Relaxed point defects in AgCuI2 (I-42d)

Each is one defect in a periodic cell, named by the atoms that it adds and removes. Nearby atoms may have rearranged, and its site needn't be the most stable one. Unless it was free, the lattice is the bulk crystal's, which may come from another functional.

Ni in place of one Cu atom (Ag12Cu11I24Ni, charge +1, atomic moments summing to 1.9 μB), loosely relaxed in r2SCAN:
48
Lattice="3.1795 -9.5386 -6.1601 3.1795 9.5386 -6.1601 9.5386 -3.1795 6.1601" pbc="T T T"
Ag 6.345 -3.21 -9.259
Cu 9.519 0.008 -9.233
Ag 6.355 3.168 -9.246
I 4.77 -4.977 -7.703
I 7.91 -1.388 -7.687
I 4.777 1.334 -7.686
Cu 6.36 -6.362 -6.168
Ag 9.546 -3.196 -6.152
Ni 6.407 0.045 -6.105
I 4.971 -1.601 -4.674
I 4.965 -7.948 -4.627
I 7.752 -4.781 -4.619
I 14.119 -4.778 -4.63
I 11.345 -1.599 -4.621
I 7.793 1.643 -4.576
I 4.972 4.77 -4.633
Ag 9.542 -6.372 -3.086
Cu 6.366 -3.18 -3.096
Cu 12.708 -3.216 -3.089
Ag 3.166 -0.001 -3.088
Ag 9.57 -0.033 -3.051
Cu 6.33 3.201 -3.051
I 4.761 -4.548 -1.56
I 1.599 -1.786 -1.556
I 11.135 -10.928 -1.544
I 7.95 -8.152 -1.534
I 11.116 -4.582 -1.536
I 7.933 -1.781 -1.534
I 4.765 1.767 -1.54
I 11.134 1.787 -1.54
I 7.957 4.573 -1.539
Cu 9.549 -9.54 -0.007
Ag 12.677 -6.403 -0.029
Ag 6.397 -6.315 -0.045
Cu 3.178 -3.171 -0.005
Cu 9.534 -3.178 -0.006
Ag 6.345 -0.007 0.029
Ag 12.708 -0.005 0.007
Cu 9.537 3.169 0.001
I 8.151 -4.763 1.54
I 10.923 -1.592 1.538
I 8.142 1.587 1.538
I 10.929 -7.961 1.558
I 4.545 -1.59 1.568
Cu 9.532 -6.357 3.076
Ag 6.369 -3.172 3.079
Cu 9.533 0.004 3.077
Ag 9.539 -3.181 6.148

Ni in place of one Cu atom (Ag12Cu11I24Ni, charge +3, atomic moments summing to 1.9 μB), loosely relaxed in r2SCAN:
48
Lattice="3.1795 -9.5386 -6.1601 3.1795 9.5386 -6.1601 9.5386 -3.1795 6.1601" pbc="T T T"
Ag 6.348 -3.207 -9.258
I 4.778 -4.978 -7.689
I 8.022 -1.442 -7.684
I 4.726 1.442 -7.67
Cu 6.362 -6.366 -6.162
Ni 6.354 -0.031 -6.244
Ag 9.593 -3.243 -6.128
I 4.968 -7.953 -4.622
I 7.756 -4.778 -4.605
I 14.121 -4.765 -4.611
I 4.994 -1.557 -4.61
I 11.36 -1.591 -4.611
I 7.702 1.553 -4.632
I 4.974 4.778 -4.622
Cu 6.376 -9.513 -3.09
Ag 3.191 -6.35 -3.107
Ag 9.545 -6.369 -3.096
Cu 6.375 -3.187 -3.082
Cu 12.708 -3.21 -3.079
Ag 3.151 0.009 -3.072
Ag 9.547 -0.02 -3.08
Cu 6.332 3.165 -3.085
Cu 12.706 3.18 -3.086
I 7.965 4.537 -1.56
I 11.135 -10.922 -1.533
I 7.966 -8.141 -1.528
I 11.119 -4.567 -1.532
I 4.763 -4.544 -1.548
I 1.595 -1.794 -1.545
I 7.947 -1.783 -1.525
I 4.764 1.779 -1.526
I 11.111 1.804 -1.55
Cu 9.549 -9.54 -0.007
Ag 6.356 -6.352 -0.022
Ag 12.704 -6.374 -0.024
Cu 3.175 -3.174 -0.004
Cu 9.528 -3.183 -0.002
Ag 6.349 -0.005 0.012
Ag 12.665 0.041 0.032
Cu 9.535 3.171 0.005
I 8.144 -4.774 1.539
I 8.152 1.591 1.544
I 10.933 -7.939 1.555
I 4.559 -1.587 1.56
I 10.913 -1.585 1.552
Ag 6.364 -3.177 3.08
Cu 9.526 0.003 3.075
Ag 9.536 -3.189 6.14

Ni in place of one Cu atom (Ag12Cu11I24Ni, atomic moments summing to 1 μB), loosely relaxed in r2SCAN:
48
Lattice="3.1795 -9.5386 -6.1601 3.1795 9.5386 -6.1601 9.5386 -3.1795 6.1601" pbc="T T T"
Ag 6.366 -3.186 -9.239
Cu 9.523 0.005 -9.236
Ag 6.352 3.169 -9.234
I 4.767 -4.976 -7.703
I 7.909 -1.35 -7.711
I 4.813 1.344 -7.711
Cu 6.361 -6.362 -6.164
Ag 9.52 -3.163 -6.172
Ag 3.201 3.148 -6.173
Ni 6.374 0.011 -6.093
I 4.963 -7.943 -4.627
I 7.747 -4.774 -4.619
I 14.11 -4.777 -4.624
I 4.948 -1.61 -4.619
I 11.338 -1.599 -4.622
I 7.785 1.614 -4.61
I 4.972 4.765 -4.626
Ag 9.532 -6.362 -3.084
Cu 6.35 -3.176 -3.085
Cu 12.724 -3.191 -3.072
Ag 3.182 -0.009 -3.09
Ag 9.548 -0.013 -3.073
Cu 6.36 3.175 -3.072
Cu 12.714 3.179 -3.079
I 4.763 -4.57 -1.55
I 11.131 -10.929 -1.542
I 7.952 -8.147 -1.546
I 11.118 -4.584 -1.544
I 1.594 -1.789 -1.549
I 7.94 -1.788 -1.538
I 4.766 1.776 -1.542
I 11.137 1.778 -1.534
I 7.946 4.576 -1.535
Cu 9.539 -9.538 -0.004
Ag 12.705 -6.373 0.004
Ag 6.37 -6.34 -0.017
Cu 3.182 -3.179 -0.006
Cu 9.539 -3.177 -0.008
Ag 0.003 -0.004 -0.002
Ag 6.347 -0.01 0.012
Cu 9.538 3.173 -0.002
I 10.925 -7.958 1.548
I 8.153 -4.766 1.535
I 10.927 -1.594 1.54
I 8.138 1.589 1.536
I 4.557 -1.59 1.551
Ag 6.362 -3.178 3.078
Cu 9.536 0.001 3.076

Ni in place of one Cu atom (Ag12Cu11I24Ni, charge +2, atomic moments summing to 1 μB), loosely relaxed in r2SCAN:
48
Lattice="3.1795 -9.5386 -6.1601 3.1795 9.5386 -6.1601 9.5386 -3.1795 6.1601" pbc="T T T"
Ag 6.342 -3.212 -9.263
Cu 9.522 0.01 -9.235
Ag 6.358 3.169 -9.249
I 4.771 -4.98 -7.697
I 7.905 -1.389 -7.692
I 4.78 1.331 -7.69
Cu 6.36 -6.364 -6.169
Ag 9.545 -3.197 -6.153
Ni 6.408 0.046 -6.097
I 4.964 -1.609 -4.672
I 4.967 -7.949 -4.627
I 7.752 -4.784 -4.617
I 14.119 -4.777 -4.626
I 11.349 -1.599 -4.62
I 7.8 1.652 -4.571
I 4.972 4.773 -4.63
Ag 9.541 -6.371 -3.088
Cu 6.367 -3.183 -3.097
Cu 12.705 -3.22 -3.091
Ag 3.166 -0.002 -3.089
Ag 9.57 -0.035 -3.053
Cu 6.326 3.203 -3.05
I 4.759 -4.544 -1.56
I 1.602 -1.79 -1.552
I 11.134 -10.922 -1.539
I 7.954 -8.152 -1.534
I 11.114 -4.58 -1.534
I 7.933 -1.782 -1.533
I 4.765 1.769 -1.535
I 11.132 1.792 -1.541
I 7.96 4.569 -1.539
Ag 6.397 -6.313 -0.051
Cu 9.547 -9.539 -0.008
Ag 12.673 -6.405 -0.033
Cu 3.179 -3.172 -0.005
Cu 9.533 -3.179 -0.011
Ag 6.345 -0.008 0.026
Ag 12.709 -0.005 0.005
Cu 9.537 3.17 0.001
I 8.156 -4.763 1.542
I 10.916 -1.59 1.541
I 8.148 1.587 1.541
I 10.926 -7.958 1.558
I 4.544 -1.588 1.568
Cu 9.533 -6.357 3.074
Ag 6.366 -3.173 3.077
Cu 9.532 0.003 3.076
Ag 9.539 -3.185 6.147

Ni in place of one Cu atom (Ag32Cu31I64Ni, charge -1), relaxed in r2SCAN:
128
Lattice="0 -12.7182 -12.3203 -12.7182 0 -12.3203 12.7182 0 -12.3203" pbc="T T T"
Cu -3.138 -12.676 -33.838
Ag -0.061 -9.578 -33.824
I -1.526 -11.396 -32.273
Ag -3.134 -9.581 -30.879
Cu -6.339 -12.716 -30.8
Cu 0.002 -6.376 -30.796
Ag 3.123 -9.591 -30.719
I 1.328 -11.204 -29.318
I -4.955 -11.123 -29.257
I -1.386 -7.965 -29.257
Ag 3.148 -12.675 -27.783
Cu 0.043 -9.596 -27.761
Ag 9.534 -12.717 -27.72
Cu -6.354 -9.551 -27.725
Cu 6.352 -9.543 -27.723
Ag -3.153 -6.377 -27.741
Ag 3.18 -6.368 -27.724
Cu -0.003 -3.184 -27.714
I -7.951 -10.931 -26.175
I -1.593 -10.938 -26.185
I 4.777 -10.947 -26.181
I 1.589 -8.164 -26.191
I -4.763 -8.15 -26.18
I -1.593 -4.575 -26.174
Cu 3.185 -9.547 -24.653
Ag 0.011 -6.372 -24.656
Ag 6.369 -12.714 -24.639
Cu -9.552 -9.553 -24.628
Cu -3.165 -9.552 -24.648
Ag -6.356 -6.362 -24.638
Cu -3.162 -3.164 -24.625
Ag -0.001 -0.001 -24.613
I -10.936 -11.126 -23.085
I -4.576 -11.126 -23.097
I 1.791 -11.134 -23.103
I 8.16 -11.137 -23.095
I -8.148 -7.953 -23.094
I 4.577 -7.957 -23.104
I -1.786 -7.948 -23.101
I -4.566 -4.768 -23.096
I 1.794 -4.786 -23.112
I -1.782 -1.59 -23.082
Cu -3.181 -12.715 -21.564
Ag 0.006 -9.533 -21.572
Ag 6.369 -9.542 -21.564
Cu -3.165 -6.355 -21.552
Cu 3.192 -6.36 -21.563
Cu 9.539 -6.366 -21.559
Ag -6.376 -9.562 -21.538
Cu -9.55 -6.368 -21.549
Ag -6.341 -3.164 -21.544
Ag 0.073 -3.151 -21.529
Cu 3.124 -0.04 -21.511
I -7.963 -11.323 -20.012
I -1.587 -11.323 -20.02
I 4.775 -11.332 -20.017
I -11.124 -7.762 -20.011
I -4.77 -7.75 -20.021
I 7.946 -7.751 -20.015
I 1.591 -7.745 -20.021
I -7.947 -4.967 -20.02
I -1.59 -4.955 -20.022
I 4.78 -4.97 -20.02
I -4.759 -1.394 -20.014
I 1.514 -1.332 -19.958
Ag 3.146 -3.128 -18.573
Ag -3.18 -9.531 -18.481
Ag 3.187 -9.534 -18.489
Cu -6.36 -6.361 -18.479
Cu 6.363 -6.358 -18.48
Cu 0.006 -6.335 -18.485
Ag -9.533 -3.183 -18.478
Ni -0.014 -0.016 -18.468
Cu 6.343 0.001 -18.483
Ag -3.134 -3.14 -18.416
I -1.339 -1.543 -16.99
I -4.969 -11.128 -16.943
I 1.396 -11.126 -16.938
I -7.75 -7.952 -16.946
I 4.97 -7.951 -16.937
I -1.38 -7.941 -16.944
I -11.329 -4.769 -16.938
I -4.968 -4.771 -16.944
I 1.398 -4.75 -16.943
I 7.76 -4.772 -16.933
I -7.742 -1.588 -16.94
I 4.966 -1.602 -16.942
Ag -3.139 -0.051 -15.456
Cu 0.005 -9.533 -15.397
Ag -3.176 -6.353 -15.407
Ag 3.165 -6.345 -15.426
Cu -6.348 -3.178 -15.4
Cu 6.362 -3.174 -15.403
Cu -0.038 -3.146 -15.433
Ag -9.531 -0.003 -15.399
I -1.587 -10.932 -13.857
I -4.765 -8.151 -13.864
I 1.597 -8.141 -13.858
I -7.95 -4.567 -13.863
I -1.584 -4.568 -13.863
I 4.77 -4.573 -13.857
I -11.13 -1.782 -13.855
I -4.774 -1.776 -13.855
I 1.594 -1.791 -13.871
I 7.956 -1.789 -13.854
Ag 0.004 -0.004 -12.351
Cu -3.176 -9.538 -12.314
Ag -6.355 -6.358 -12.329
Ag -0.004 -6.354 -12.327
Cu -9.534 -3.174 -12.315
Cu -3.178 -3.175 -12.332
Cu 3.17 -3.169 -12.329
Ag -6.366 -0.009 -12.315
I -1.781 -7.942 -10.782
I -4.565 -4.768 -10.78
I 1.792 -4.772 -10.779
I -8.163 -1.575 -10.768
I -1.783 -1.587 -10.782
I 4.58 -1.594 -10.779
Ag -6.365 -3.175 -9.253
Ag -0.001 -3.187 -9.25
Cu 3.187 -0.007 -9.242
I -1.584 -4.974 -7.696
I -4.772 -1.386 -7.699
I 1.589 -1.396 -7.699
Ag -3.183 -3.184 -6.17
Cu 0.002 0.001 -6.16
I -1.391 -1.592 -4.618

Pd in place of one Ag atom (Ag11Cu12I24Pd, charge +1, atomic moments summing to 1.8 μB), relaxed in r2SCAN:
48
Lattice="3.1795 -9.5386 -6.1601 3.1795 9.5386 -6.1601 9.5386 -3.1795 6.1601" pbc="T T T"
Pd 6.362 -0.012 -12.294
Ag 6.341 -3.154 -9.289
I 4.774 -4.955 -7.728
I 7.93 -1.375 -7.699
I 4.77 1.374 -7.728
Ag 9.53 -3.199 -6.184
Cu 6.35 -6.327 -6.141
Cu 6.368 0.038 -6.133
I 4.96 -7.965 -4.682
I 14.137 -4.735 -4.729
I 7.736 -4.754 -4.604
I 4.948 -1.573 -4.619
I 11.327 -1.59 -4.643
I 7.751 1.615 -4.606
I 4.957 4.774 -4.626
Cu 6.331 -9.505 -3.086
Ag 3.194 -6.381 -3.123
Ag 9.538 -6.355 -3.105
Cu 6.311 -3.172 -3.068
Cu 12.721 -3.217 -3.137
Ag 3.152 -0.046 -3.062
Ag 9.538 -0.003 -3.098
Cu 6.312 3.182 -3.061
Cu 12.724 3.197 -3.046
I 7.974 -8.157 -1.553
I 11.146 -4.567 -1.563
I 7.948 4.561 -1.55
I 11.202 -10.992 -1.463
I 4.739 -4.566 -1.538
I 7.955 -1.8 -1.548
I 1.515 -1.748 -1.46
I 4.745 1.787 -1.527
I 11.127 1.78 -1.543
Cu 9.577 -9.558 -0.022
Ag 6.363 -6.374 -0.024
Ag 12.724 -6.376 -0.018
Cu 9.572 -3.155 0.016
Cu 3.16 -3.15 -0.012
Ag 6.361 -0.011 -0.029
Ag 12.725 -0.028 -0.017
Cu 9.546 3.184 0.009
I 10.923 -7.932 1.543
I 8.159 -4.77 1.523
I 4.569 -1.585 1.55
I 8.154 1.575 1.547
I 10.942 -1.587 1.558
Ag 6.382 -3.165 3.083
Cu 9.493 -0.026 3.107

Pd in place of one Ag atom (Ag11Cu12I24Pd, charge +3), relaxed in r2SCAN:
48
Lattice="3.1795 -9.5386 -6.1601 3.1795 9.5386 -6.1601 9.5386 -3.1795 6.1601" pbc="T T T"
Ag 6.33 -3.169 -9.307
I 4.787 -4.954 -7.719
I 7.925 -1.37 -7.713
I 4.776 1.381 -7.731
Ag 9.518 -3.191 -6.202
Cu 6.352 -6.341 -6.128
Cu 6.37 0.035 -6.145
I 4.937 -7.99 -4.696
I 14.171 -4.712 -4.738
I 11.328 -1.571 -4.657
I 7.74 -4.746 -4.602
I 4.952 -1.568 -4.615
I 7.75 1.615 -4.602
I 4.966 4.778 -4.626
Cu 12.728 -3.186 -3.171
Cu 6.332 -9.521 -3.103
Ag 3.193 -6.383 -3.14
Ag 9.538 -6.361 -3.112
Cu 6.31 -3.172 -3.076
Ag 3.154 -0.054 -3.061
Ag 9.534 -0.004 -3.101
Cu 6.315 3.182 -3.063
Cu 12.73 3.197 -3.037
I 7.973 -8.159 -1.554
I 11.17 -4.546 -1.593
I 4.736 -4.555 -1.534
I 7.963 -1.802 -1.543
I 4.754 1.788 -1.514
I 11.134 1.792 -1.535
I 7.958 4.559 -1.531
I 11.209 -10.993 -1.448
I 1.51 -1.73 -1.433
Cu 9.582 -9.538 -0.018
Ag 6.361 -6.377 -0.03
Ag 12.715 -6.374 -0.033
Cu 9.581 -3.173 0.001
Cu 3.159 -3.142 -0.009
Ag 6.362 -0.024 -0.029
Ag 12.722 -0.039 -0.023
Cu 9.559 3.191 0.024
Pd 12.697 6.334 -0.023
I 8.176 -4.772 1.531
I 10.933 -7.921 1.554
I 4.581 -1.592 1.566
I 10.945 -1.594 1.567
I 8.178 1.576 1.551
Ag 6.379 -3.187 3.075
Cu 9.502 -0.034 3.112

Pd in place of one Ag atom (Ag11Cu12I24Pd, charge -1), relaxed in r2SCAN:
48
Lattice="3.1795 -9.5386 -6.1601 3.1795 9.5386 -6.1601 9.5386 -3.1795 6.1601" pbc="T T T"
Ag 6.359 -3.18 -9.232
I 4.801 -4.979 -7.685
I 7.962 -1.366 -7.696
I 4.795 1.415 -7.719
Ag 3.189 3.135 -6.157
Cu 6.359 -6.385 -6.087
Ag 9.524 -3.166 -6.145
Cu 6.368 0.038 -6.148
I 4.954 -8.023 -4.664
I 11.358 -1.595 -4.657
I 7.765 -4.762 -4.586
I 4.962 -1.582 -4.635
I 7.746 1.621 -4.624
I 4.955 4.768 -4.631
I 14.205 -4.665 -4.546
Ag 3.229 -6.365 -3.202
Ag 9.512 -0.06 -3.174
Cu 6.381 -9.488 -3.083
Ag 9.605 -6.405 -3.125
Cu 6.315 -3.177 -3.053
Cu 12.695 -3.158 -3.053
Ag 3.155 -0.048 -3.056
Cu 6.281 3.158 -3.061
Ag 9.703 6.267 -2.906
Cu 12.444 3.541 -2.782
I 11.092 1.682 -1.582
I 8.025 -8.168 -1.533
I 4.73 -4.555 -1.524
I 11.143 -4.583 -1.533
I 7.936 -1.773 -1.543
I 4.768 1.74 -1.509
I 7.854 4.551 -1.547
I 11.273 -10.943 -1.411
I 1.596 -1.678 -1.408
Pd 11.604 5.347 -1.057
Cu 9.85 3.534 -0.235
Ag 6.348 -6.411 -0.102
Cu 9.667 -9.515 0.039
Ag 12.698 -6.434 0.028
Cu 9.581 -3.141 -0.014
Cu 3.194 -3.105 0.063
Ag 6.392 0.006 0.107
I 8.119 -4.783 1.408
I 8.247 1.642 1.487
I 10.886 -7.884 1.633
I 4.657 -1.645 1.641
I 10.931 -1.596 1.564
Cu 9.483 0.016 3.105

Pd in place of one Ag atom (Ag11Cu12I24Pd, atomic moments summing to 0.9 μB), relaxed in r2SCAN:
48
Lattice="3.1795 -9.5386 -6.1601 3.1795 9.5386 -6.1601 9.5386 -3.1795 6.1601" pbc="T T T"
Ag 6.335 -3.149 -9.321
I 4.775 -4.952 -7.75
I 7.93 -1.379 -7.725
I 4.77 1.37 -7.743
Cu 6.364 -6.311 -6.154
Ag 9.531 -3.193 -6.204
Ag 3.193 3.137 -6.182
Pd 3.184 9.515 -6.153
Cu 6.37 0.035 -6.142
I 4.965 -7.975 -4.728
I 14.133 -4.742 -4.745
I 11.319 -1.591 -4.657
I 7.747 -4.746 -4.619
I 4.948 -1.579 -4.629
I 7.749 1.609 -4.615
I 4.955 4.762 -4.64
Ag 3.209 -6.4 -3.151
Cu 12.721 -3.22 -3.15
Cu 6.333 -9.494 -3.103
Ag 9.54 -6.358 -3.108
Cu 6.306 -3.178 -3.065
Ag 3.145 -0.053 -3.057
Ag 9.54 -0.011 -3.106
Cu 6.31 3.186 -3.068
Cu 12.732 3.192 -3.033
I 7.962 -8.151 -1.568
I 11.145 -4.573 -1.569
I 7.955 -1.808 -1.556
I 7.949 4.554 -1.562
I 11.168 -10.97 -1.457
I 4.743 -4.595 -1.548
I 1.552 -1.779 -1.455
I 4.748 1.777 -1.543
I 11.123 1.767 -1.545
Cu 9.573 -9.54 -0.021
Ag 6.375 -6.379 -0.02
Ag 12.722 -6.388 -0.017
Cu 3.18 -3.154 0.005
Cu 9.574 -3.162 0.018
Ag 6.355 -0.022 -0.028
Cu 9.543 3.178 0.015
I 10.924 -7.939 1.543
I 8.161 -4.776 1.528
I 8.145 1.566 1.537
I 4.581 -1.596 1.553
I 10.942 -1.592 1.553
Ag 6.394 -3.16 3.094
Cu 9.488 -0.034 3.112

Pd in place of one Ag atom (Ag11Cu12I24Pd, charge +2, atomic moments summing to 0.9 μB), relaxed in r2SCAN:
48
Lattice="3.1795 -9.5386 -6.1601 3.1795 9.5386 -6.1601 9.5386 -3.1795 6.1601" pbc="T T T"
Ag 6.347 -3.163 -9.309
I 4.777 -4.953 -7.738
I 7.928 -1.372 -7.71
I 4.772 1.374 -7.743
Cu 6.352 -6.322 -6.155
Ag 9.526 -3.205 -6.21
Pd 3.178 9.518 -6.152
Cu 6.362 0.037 -6.147
I 4.958 -7.974 -4.695
I 14.152 -4.732 -4.732
I 11.33 -1.592 -4.663
I 7.739 -4.751 -4.609
I 4.951 -1.577 -4.621
I 7.748 1.614 -4.612
I 4.964 4.767 -4.638
Cu 12.722 -3.209 -3.161
Cu 6.336 -9.518 -3.099
Ag 3.196 -6.385 -3.142
Ag 9.541 -6.361 -3.113
Cu 6.309 -3.18 -3.074
Ag 3.145 -0.056 -3.071
Ag 9.537 -0.013 -3.113
Cu 6.308 3.177 -3.069
Cu 12.723 3.191 -3.049
I 7.978 -8.168 -1.554
I 11.151 -4.558 -1.578
I 7.956 4.551 -1.552
I 11.208 -11.006 -1.463
I 4.73 -4.563 -1.536
I 7.96 -1.809 -1.55
I 1.507 -1.749 -1.457
I 4.743 1.782 -1.53
I 11.125 1.78 -1.545
Cu 9.585 -9.563 -0.029
Ag 6.366 -6.381 -0.032
Ag 12.718 -6.377 -0.033
Cu 9.576 -3.166 0.009
Cu 3.16 -3.14 -0.01
Ag 6.359 -0.023 -0.036
Ag 12.724 -0.038 -0.031
Cu 9.554 3.184 0.016
I 10.922 -7.934 1.542
I 8.164 -4.777 1.526
I 8.163 1.565 1.546
I 4.579 -1.595 1.559
I 10.94 -1.59 1.56
Ag 6.385 -3.181 3.077
Cu 9.493 -0.037 3.109

One interstitial H atom (Ag12Cu12HI24, charge +1), loosely relaxed in r2SCAN:
49
Lattice="3.1795 -9.5386 -6.1601 3.1795 9.5386 -6.1601 9.5386 -3.1795 6.1601" pbc="T T T"
Ag 6.371 -3.202 -9.279
Cu 9.556 -0.101 -9.135
Ag 6.218 3.3 -9.096
I 4.705 -4.941 -7.708
I 7.926 -1.444 -7.66
I 4.767 1.342 -7.706
Cu 6.681 -6.029 -6.525
Ag 9.593 -3.21 -6.155
Cu 6.377 0.015 -6.131
Cu 12.733 0.016 -6.126
Ag 9.554 3.162 -6.135
H 5.847 -7.063 -5.566
I 7.762 -4.784 -4.575
I 14.095 -4.777 -4.576
I 4.97 -1.584 -4.621
I 11.328 -1.589 -4.617
I 7.738 1.602 -4.606
I 4.962 4.764 -4.643
I 4.812 -8.092 -4.465
Ag 9.581 -6.41 -3.051
Cu 6.311 -3.162 -3.06
Cu 12.659 -3.193 -3.062
Ag 3.136 -0.026 -3.141
Ag 9.54 0.001 -3.087
Cu 6.343 3.23 -3.085
Cu 12.673 3.186 -3.064
I 1.619 -1.809 -1.557
I 7.949 -1.801 -1.554
I 4.804 1.719 -1.583
I 11.117 -10.913 -1.532
I 7.949 -8.155 -1.532
I 4.789 -4.572 -1.509
I 11.096 -4.571 -1.53
I 11.13 1.778 -1.531
I 7.965 4.552 -1.534
Ag 12.593 6.22 -0.145
Ag 12.687 -6.306 0.032
Cu 3.202 -3.161 0.027
Cu 9.548 -3.145 0.025
Ag 6.403 -0.053 0.042
Ag 12.729 -0.018 -0.029
Cu 9.583 3.19 0.025
I 10.916 -7.916 1.531
I 8.155 -4.76 1.534
I 10.938 -1.57 1.535
I 8.158 1.59 1.531
I 4.573 -1.589 1.555
Ag 6.374 -3.193 3.078
Cu 9.507 -0.03 3.06

One interstitial H atom (Ag12Cu12HI24, charge -1), relaxed in r2SCAN:
49
Lattice="3.1795 -9.5386 -6.1601 3.1795 9.5386 -6.1601 9.5386 -3.1795 6.1601" pbc="T T T"
Ag 6.253 -0.054 -12.049
Ag 6.434 3.063 -9.277
Ag 6.719 -3.421 -8.837
H 8.066 -4.406 -7.838
I 4.658 1.402 -7.757
I 7.936 -1.038 -7.672
I 4.519 -5.024 -7.531
Cu 7.099 -5.251 -6.911
Ag 9.095 -3.45 -6.512
Cu 6.302 6.397 -6.164
Cu 12.618 -0.15 -6.066
Cu 6.236 0.131 -6.118
I 11.201 -1.898 -4.77
I 5.034 4.637 -4.75
I 4.981 -7.921 -4.739
I 4.921 -1.562 -4.598
I 7.812 1.547 -4.598
I 14.236 -5.031 -4.405
I 7.635 -4.872 -4.34
Cu 12.742 -3.28 -3.183
Ag 9.633 -0.186 -3.198
Cu 6.36 -9.354 -3.148
Cu 6.427 3.127 -3.085
Ag 9.485 6.309 -3.094
Ag 9.647 -6.373 -3.018
Cu 6.282 -3.123 -2.994
Ag 3.149 -0.009 -2.986
Cu 12.66 3.151 -3.045
I 11.071 1.683 -1.571
I 11.064 -11.066 -1.462
I 8.016 -8.162 -1.507
I 4.69 -4.571 -1.531
I 11.123 -4.541 -1.477
I 1.492 -1.783 -1.512
I 7.907 -1.741 -1.501
I 4.762 1.827 -1.545
I 8.079 4.447 -1.511
Ag 6.312 -6.382 -0.073
Cu 9.468 -3.168 0.018
Ag 12.635 -0.033 0.026
Ag 6.266 0.024 0.055
Cu 9.638 3.13 0.092
Ag 12.561 -6.35 0.158
I 8.111 -4.811 1.517
I 10.828 -8.06 1.62
I 4.514 -1.601 1.58
I 10.88 -1.62 1.6
I 8.138 1.525 1.577
Cu 9.448 -0.093 3.167

One interstitial H atom (Ag12Cu12HI24, atomic moments summing to 0.8 μB), relaxed in r2SCAN:
49
Lattice="3.1795 -9.5386 -6.1601 3.1795 9.5386 -6.1601 9.5386 -3.1795 6.1601" pbc="T T T"
Ag 6.315 -0.094 -12.165
Ag 6.378 3.106 -9.278
Ag 6.616 -3.457 -8.912
H 7.874 -4.351 -7.687
I 7.928 -1.189 -7.657
I 4.687 1.369 -7.737
I 4.548 -5.007 -7.595
Cu 7.038 -5.386 -6.831
Ag 9.185 -3.505 -6.488
Cu 12.626 -0.127 -6.068
Cu 6.255 0.081 -6.105
I 4.97 -7.944 -4.687
I 11.202 -1.853 -4.743
I 5.016 4.691 -4.703
I 4.912 -1.576 -4.589
I 7.807 1.541 -4.627
I 14.221 -4.97 -4.428
I 7.689 -4.82 -4.374
Ag 9.618 -0.139 -3.162
Cu 6.323 -9.44 -3.103
Cu 12.69 -3.268 -3.13
Cu 6.439 3.132 -3.095
Cu 12.66 3.152 -3.055
Ag 9.598 -6.427 -2.995
Cu 6.263 -3.115 -2.987
Ag 3.133 0.013 -3.032
I 11.08 1.725 -1.552
I 4.772 1.831 -1.551
I 11.093 -11.021 -1.46
I 7.975 -8.195 -1.504
I 4.717 -4.587 -1.519
I 11.101 -4.565 -1.504
I 1.535 -1.794 -1.539
I 7.92 -1.752 -1.503
I 8.068 4.493 -1.53
Ag 6.371 -6.371 -0.041
Cu 9.523 -3.158 0.028
Cu 3.162 -3.13 -0.002
Ag 6.296 -0.002 0.032
Ag 12.68 -0.04 -0.016
Ag 12.578 -6.343 0.137
Cu 9.627 3.144 0.114
I 8.133 -4.786 1.533
I 10.838 -8.036 1.587
I 4.534 -1.588 1.57
I 10.898 -1.586 1.574
I 8.115 1.548 1.558
Ag 6.355 -3.176 3.049
Cu 9.422 -0.088 3.128

Te in place of one I atom (Ag12Cu12I23Te, charge -1), relaxed in r2SCAN:
48
Lattice="3.1795 -9.5386 -6.1601 3.1795 9.5386 -6.1601 9.5386 -3.1795 6.1601" pbc="T T T"
Ag 6.36 -3.14 -9.266
I 4.791 -4.952 -7.752
I 7.966 -1.394 -7.694
I 4.774 1.402 -7.692
Ag 3.191 -3.237 -6.166
Ag 9.542 -3.197 -6.159
Cu 6.386 0.024 -6.154
Ag 3.188 3.155 -6.165
Cu 6.282 -6.421 -6.103
Ag 3.299 -9.458 -6.05
Te 4.982 -7.95 -4.65
I 7.74 -4.755 -4.632
I 14.098 -4.741 -4.638
I 4.969 -1.587 -4.631
I 11.347 -1.595 -4.623
I 7.758 1.613 -4.622
I 4.958 4.785 -4.642
Cu 6.266 -9.445 -3.156
Ag 3.297 -6.454 -3.232
Ag 9.51 -6.364 -3.094
Cu 6.317 -3.194 -3.051
Ag 3.188 -0.009 -3.062
Ag 9.548 -0.004 -3.107
Cu 6.318 3.196 -3.081
Cu 12.681 3.192 -3.063
Cu 12.709 -3.177 -3.037
I 1.574 -1.798 -1.558
I 4.776 1.802 -1.561
I 7.954 4.564 -1.564
I 11.115 -10.953 -1.545
I 7.963 -8.182 -1.545
I 4.734 -4.567 -1.526
I 11.119 -4.587 -1.525
I 7.953 -1.788 -1.545
I 11.111 1.782 -1.527
Ag 6.364 -6.375 -0.067
Cu 9.578 -9.511 0.015
Cu 3.195 -3.135 0.01
Cu 9.563 -3.149 0.026
Ag 6.32 -0.019 -0.017
Cu 9.545 3.209 0.027
I 8.14 -4.774 1.514
I 8.126 1.586 1.52
I 10.921 -7.94 1.578
I 4.577 -1.593 1.554
I 10.928 -1.575 1.563
Ag 6.369 -3.176 3.048
Cu 9.493 0.013 3.109
